Relaxed structures: Fm-3m Pt(100) on Fd-3m ZrW2(111)

10 cells of Pt(100) on 3 of ZrW2(111), with [01-1] along [10-1]; the film is strained by +0.4% and −3.4% in the plane and +2.2% along its normal. The learned potential PET-MAD placed the film on the substrate, for up to three pairs of terminations. DFT then relaxed up to 6 Å on each side of the interface, with the rest of the substrate held and the rest of the film rigid, and the same atoms of each slab alone.

The interface (Pt60W36Zr18), relaxed in r2SCAN+rVV10:
114
Lattice="5.3788 0 0 -2.6894 13.9746 0 0 0 38.4" pbc="T T F"
Zr 2.7 1.557 7.445
Zr 0.011 6.216 7.445
Zr 2.7 10.874 7.445
W 0.01 0.001 7.942
W 2.699 4.66 7.942
W 0.01 9.318 7.942
Zr 0.014 3.105 8.43
Zr 2.703 7.763 8.43
Zr 0.014 12.422 8.43
W 1.354 0.778 10.017
W 4.036 0.78 10.021
W 2.696 3.099 10.021
W 1.347 5.438 10.021
W 4.044 5.436 10.017
W 0.006 7.757 10.021
W -1.343 10.096 10.021
W 1.354 10.095 10.017
W 2.696 12.415 10.021
Zr 0.003 3.104 11.679
Zr 2.692 7.763 11.679
Zr 0.003 12.421 11.679
W 2.692 1.552 12.219
W 0.002 6.21 12.219
W 2.692 10.868 12.219
Zr 0 0 12.777
Zr 2.689 4.658 12.777
Zr 0 9.316 12.777
W 0 4.629 14.436
W -1.341 6.973 14.387
W 1.343 6.973 14.387
W 2.689 9.325 14.381
W -1.343 11.67 14.413
W 1.343 11.67 14.413
W 2.689 0.024 14.455
W 1.348 2.322 14.468
W 4.032 2.322 14.467
Zr -0.001 9.323 16.009
Zr -0.001 0.005 16.148
Zr 2.69 4.644 16.094
W 2.689 7.776 16.534
W 0 12.431 16.632
W 0 3.101 16.703
Zr 0 6.218 17.058
Zr 2.688 10.864 17.054
Zr 2.689 1.56 17.338
W -1.33 8.54 18.742
W 1.329 8.54 18.743
W -0.001 10.754 18.723
W 2.69 6.281 18.754
W 0.001 1.514 18.881
W 1.355 3.995 18.889
W 4.024 3.992 18.888
W -1.366 13.1 18.904
W 1.363 13.098 18.904
Pt -0.001 6.242 19.822
Pt 2.691 10.825 19.812
Pt 2.686 0.29 20.836
Pt 2.691 2.871 20.853
Pt -0.003 0.031 21.042
Pt 0 3.059 21
Pt 2.687 8.377 21.026
Pt -0.001 8.711 21.037
Pt 2.684 5.562 21.13
Pt -0.004 11.566 21.081
Pt 1.347 1.558 23.026
Pt 4.028 1.556 23.026
Pt -1.321 7.102 23.007
Pt 1.317 7.103 23.007
Pt -1.372 9.996 22.995
Pt 1.368 9.997 22.994
Pt 1.324 4.324 23.052
Pt 4.046 4.324 23.051
Pt -1.357 12.756 23.055
Pt 1.354 12.755 23.054
Pt -0.002 0.166 25.045
Pt -0.003 2.949 25.043
Pt -0.003 5.742 25.033
Pt 2.687 5.762 25.03
Pt -0.003 8.529 25.006
Pt 2.687 8.561 25.01
Pt -0.001 11.324 25.03
Pt 2.688 11.342 25.031
Pt 2.688 0.164 25.062
Pt 2.686 2.944 25.061
Pt 1.343 1.556 27.032
Pt 4.032 1.556 27.032
Pt 1.343 4.351 27.032
Pt 4.032 4.351 27.032
Pt -1.347 7.146 27.032
Pt 1.342 7.146 27.032
Pt -1.347 9.941 27.032
Pt 1.342 9.941 27.032
Pt -1.347 12.736 27.032
Pt 1.343 12.736 27.032
Pt -0.003 0.159 29.034
Pt 2.687 0.159 29.034
Pt -0.003 2.954 29.034
Pt 2.687 2.954 29.034
Pt -0.003 5.748 29.034
Pt 2.687 5.748 29.034
Pt -0.003 8.543 29.034
Pt 2.687 8.543 29.034
Pt -0.003 11.338 29.034
Pt 2.687 11.338 29.034
Pt 1.343 1.558 30.988
Pt 4.032 1.558 30.988
Pt 1.343 4.353 30.988
Pt 4.032 4.353 30.988
Pt -1.346 7.148 30.988
Pt 1.343 7.148 30.988
Pt -1.346 9.943 30.988
Pt 1.343 9.943 30.988
Pt -1.346 12.738 30.988
Pt 1.343 12.738 30.988

The strained slab of Fm-3m Pt(100) alone (Pt60), relaxed in r2SCAN+rVV10:
60
Lattice="5.3788 0 0 -2.6894 13.9746 0 0 0 23.04" pbc="T T F"
Pt 0 0.155 6.569
Pt 2.689 0.155 6.569
Pt 0 2.95 6.569
Pt 2.689 2.95 6.569
Pt 0 5.744 6.569
Pt 2.689 5.744 6.569
Pt 0 8.54 6.569
Pt 2.689 8.539 6.569
Pt 0 11.335 6.569
Pt 2.689 11.335 6.569
Pt 1.345 1.552 8.524
Pt 4.034 1.552 8.524
Pt 1.345 4.346 8.524
Pt 4.034 4.346 8.524
Pt -1.345 7.141 8.524
Pt 1.345 7.141 8.524
Pt -1.345 9.936 8.524
Pt 1.345 9.936 8.524
Pt -1.345 12.731 8.524
Pt 1.345 12.731 8.524
Pt 0 0.152 10.514
Pt 2.69 0.152 10.514
Pt 0 2.947 10.514
Pt 2.69 2.947 10.514
Pt 0 5.742 10.514
Pt 2.69 5.742 10.514
Pt 0 8.537 10.514
Pt 2.69 8.537 10.514
Pt 0 11.332 10.514
Pt 2.69 11.332 10.514
Pt 1.345 1.548 12.518
Pt 4.034 1.548 12.518
Pt 1.345 4.343 12.518
Pt 4.034 4.343 12.518
Pt -1.345 7.138 12.518
Pt 1.345 7.138 12.518
Pt -1.345 9.933 12.518
Pt 1.345 9.933 12.518
Pt -1.345 12.728 12.518
Pt 1.345 12.728 12.518
Pt 0 0.151 14.52
Pt 2.689 0.151 14.52
Pt 0 2.946 14.52
Pt 2.689 2.946 14.52
Pt 0 5.741 14.52
Pt 2.689 5.741 14.52
Pt 0 8.536 14.52
Pt 2.689 8.536 14.52
Pt 0 11.33 14.52
Pt 2.689 11.33 14.52
Pt 1.345 1.55 16.474
Pt 4.035 1.55 16.474
Pt 1.345 4.345 16.474
Pt 4.035 4.345 16.474
Pt -1.344 7.14 16.474
Pt 1.345 7.14 16.474
Pt -1.344 9.935 16.474
Pt 1.345 9.935 16.474
Pt -1.344 12.73 16.474
Pt 1.345 12.73 16.474

The interface (Pt60W36Zr18), relaxed in r2SCAN+rVV10:
114
Lattice="5.3788 0 0 -2.6894 13.9746 0 0 0 38.4" pbc="T T F"
W 1.327 0.755 7.664
W 4.061 0.757 7.666
W 2.691 3.127 7.666
W 1.371 5.415 7.666
W 4.016 5.413 7.664
W 0.002 7.785 7.666
W -1.318 10.073 7.666
W 1.327 10.071 7.664
W 2.691 12.443 7.666
Zr 0.003 3.102 9.131
Zr 2.692 7.76 9.131
Zr 0.003 12.418 9.131
W 2.693 1.551 9.767
W 0.004 6.209 9.767
W 2.693 10.867 9.767
Zr 2.691 4.655 10.292
Zr 0.002 9.313 10.292
Zr -2.688 13.971 10.292
W 1.347 2.329 11.949
W 4.037 2.329 11.948
W 0.002 4.655 11.947
W -1.343 6.987 11.949
W 1.347 6.987 11.948
W 2.692 9.313 11.947
W -1.342 11.645 11.948
W 1.347 11.646 11.949
W 0.002 13.971 11.947
Zr 0 0 13.603
Zr 2.689 4.658 13.603
Zr 0 9.316 13.603
W 0 3.111 14.141
W 0 12.411 14.142
W 2.689 7.765 14.162
Zr 2.69 1.56 14.697
Zr 0 6.221 14.713
Zr 2.69 10.851 14.706
W 0 1.536 16.297
W 1.351 3.881 16.348
W 4.027 3.881 16.348
W 2.69 6.193 16.347
W -1.347 13.188 16.306
W 1.345 13.188 16.305
W -1.34 8.545 16.397
W 1.338 8.545 16.398
W 0 10.866 16.363
Zr 0 6.176 18.004
Zr 2.687 10.876 18.028
Zr 2.688 1.562 18.064
W 2.687 13.895 18.496
W 2.688 4.57 18.644
W -0.002 9.435 18.675
Zr 0 3.046 18.775
Zr 2.689 7.62 18.88
Zr -0.003 12.552 18.871
Pt 1.354 0.403 20.592
Pt 4.021 0.403 20.593
Pt 1.32 5.838 20.58
Pt 4.061 5.837 20.576
Pt -1.39 11.24 20.618
Pt 1.385 11.244 20.618
Pt 1.399 3.123 20.875
Pt 3.975 3.122 20.874
Pt -1.313 8.581 20.871
Pt 1.312 8.583 20.869
Pt -0.003 12.845 22.605
Pt 2.687 12.801 22.625
Pt -0.003 1.612 22.803
Pt 2.687 1.608 22.822
Pt -0.002 4.472 22.828
Pt -0.002 7.195 22.832
Pt 2.687 7.192 22.834
Pt 2.688 10.03 22.848
Pt 2.688 4.5 22.882
Pt -0.001 10.094 22.855
Pt 1.343 0.208 24.767
Pt 4.034 0.21 24.767
Pt 1.34 3.013 24.821
Pt 4.035 3.016 24.821
Pt 1.337 5.837 24.837
Pt 4.038 5.838 24.838
Pt -1.345 8.646 24.825
Pt 1.342 8.646 24.826
Pt -1.35 11.471 24.781
Pt 1.344 11.471 24.781
Pt -0.002 1.643 26.802
Pt 2.688 1.643 26.802
Pt -0.002 4.438 26.802
Pt 2.688 4.438 26.802
Pt -0.002 7.233 26.802
Pt 2.688 7.233 26.802
Pt -0.002 10.028 26.802
Pt 2.688 10.028 26.802
Pt -0.002 12.823 26.802
Pt 2.688 12.823 26.802
Pt 1.343 0.246 28.804
Pt 4.032 0.246 28.804
Pt 1.343 3.041 28.804
Pt 4.032 3.041 28.804
Pt 1.343 5.836 28.804
Pt 4.032 5.836 28.804
Pt -1.347 8.631 28.804
Pt 1.343 8.631 28.804
Pt -1.347 11.426 28.804
Pt 1.343 11.426 28.804
Pt -0.001 1.645 30.758
Pt 2.688 1.645 30.758
Pt -0.001 4.44 30.758
Pt 2.688 4.44 30.758
Pt -0.001 7.235 30.758
Pt 2.688 7.235 30.758
Pt -0.001 10.03 30.758
Pt 2.688 10.03 30.758
Pt -0.001 12.825 30.758
Pt 2.688 12.825 30.758

The interface (Pt60W36Zr18), relaxed in r2SCAN+rVV10:
114
Lattice="5.3788 0 0 -2.6894 13.9746 0 0 0 38.4" pbc="T T F"
W 0.005 0.005 7.23
W 2.694 4.664 7.23
W 0.005 9.322 7.23
Zr 0.01 3.108 7.711
Zr 2.699 7.766 7.711
Zr 0.01 12.424 7.711
W 1.359 0.78 9.203
W 4.031 0.781 9.207
W 2.696 3.092 9.207
W 1.342 5.44 9.207
W 4.048 5.438 9.203
W 0.006 7.75 9.207
W -1.348 10.098 9.207
W 1.359 10.096 9.203
W 2.696 12.409 9.207
Zr 0.002 3.103 10.86
Zr 2.692 7.762 10.86
Zr 0.002 12.42 10.86
W 2.693 1.552 11.418
W 0.003 6.21 11.418
W 2.693 10.868 11.418
Zr 2.691 4.655 11.951
Zr 0.002 9.313 11.951
Zr -2.688 13.972 11.951
W 2.689 0 13.613
W 1.345 2.329 13.613
W 4.034 2.329 13.613
W 0 4.658 13.613
W -1.345 6.987 13.613
W 1.345 6.987 13.613
W 2.689 9.316 13.613
W -1.345 11.645 13.613
W 1.345 11.645 13.613
Zr 2.696 4.641 15.249
Zr -0.001 9.32 15.227
Zr 2.689 13.949 15.314
W 0.006 3.095 15.783
W 2.681 7.741 15.753
W -0.001 12.435 15.841
Zr 2.693 1.532 16.449
Zr 0.005 6.177 16.361
Zr 2.689 10.87 16.38
W 1.403 3.902 17.945
W -1.34 8.463 17.894
W 1.311 8.476 17.924
W 0.011 10.742 17.889
W 0 1.569 17.961
W 4.044 3.923 17.979
W 2.707 6.16 17.954
W 1.359 13.184 18.14
W -1.35 13.192 18.192
Zr 2.816 10.616 19.674
Zr 0.155 6.038 19.903
Zr 2.765 1.875 19.953
Pt 2.663 7.748 20.122
Pt 5.181 0.515 20.23
Pt 0.082 3.256 20.187
Pt -0.135 8.748 20.197
Pt 2.756 4.785 20.253
Pt 0.034 11.48 20.255
Pt -0.605 13.693 21.217
Pt 2.045 12.418 21.622
Pt 1.652 9.764 21.821
Pt -1.173 6.577 22.035
Pt 1.735 2.199 22.445
Pt 4.442 2.144 22.469
Pt 0.476 4.573 22.541
Pt 3.111 4.436 22.913
Pt 0.387 8.109 23.423
Pt 0.456 0.057 23.478
Pt 3.072 8.347 23.472
Pt 3.172 11.128 23.547
Pt 0.379 11.266 23.489
Pt 3.159 0.078 23.558
Pt 1.744 4.198 25.163
Pt 4.478 4.228 25.183
Pt 1.779 1.559 25.348
Pt 4.481 1.575 25.331
Pt 1.752 6.824 25.321
Pt -0.952 6.864 25.325
Pt -0.912 9.732 25.39
Pt 1.745 9.692 25.389
Pt -0.917 12.617 25.418
Pt 1.783 12.62 25.438
Pt 0.426 0.009 27.349
Pt 3.115 0.009 27.349
Pt 0.426 2.804 27.349
Pt 3.115 2.804 27.349
Pt 0.426 5.599 27.349
Pt 3.115 5.599 27.349
Pt 0.426 8.393 27.349
Pt 3.115 8.393 27.349
Pt 0.426 11.188 27.349
Pt 3.115 11.188 27.349
Pt 1.77 1.406 29.352
Pt 4.459 1.406 29.352
Pt 1.77 4.201 29.352
Pt 4.459 4.201 29.352
Pt -0.919 6.996 29.352
Pt 1.77 6.996 29.352
Pt -0.919 9.791 29.352
Pt 1.77 9.791 29.352
Pt -0.919 12.586 29.352
Pt 1.77 12.586 29.352
Pt 0.426 0.011 31.305
Pt 3.116 0.011 31.305
Pt 0.426 2.806 31.305
Pt 3.116 2.806 31.305
Pt 0.426 5.601 31.305
Pt 3.116 5.601 31.305
Pt 0.426 8.395 31.305
Pt 3.116 8.395 31.305
Pt 0.426 11.19 31.305
Pt 3.116 11.19 31.305
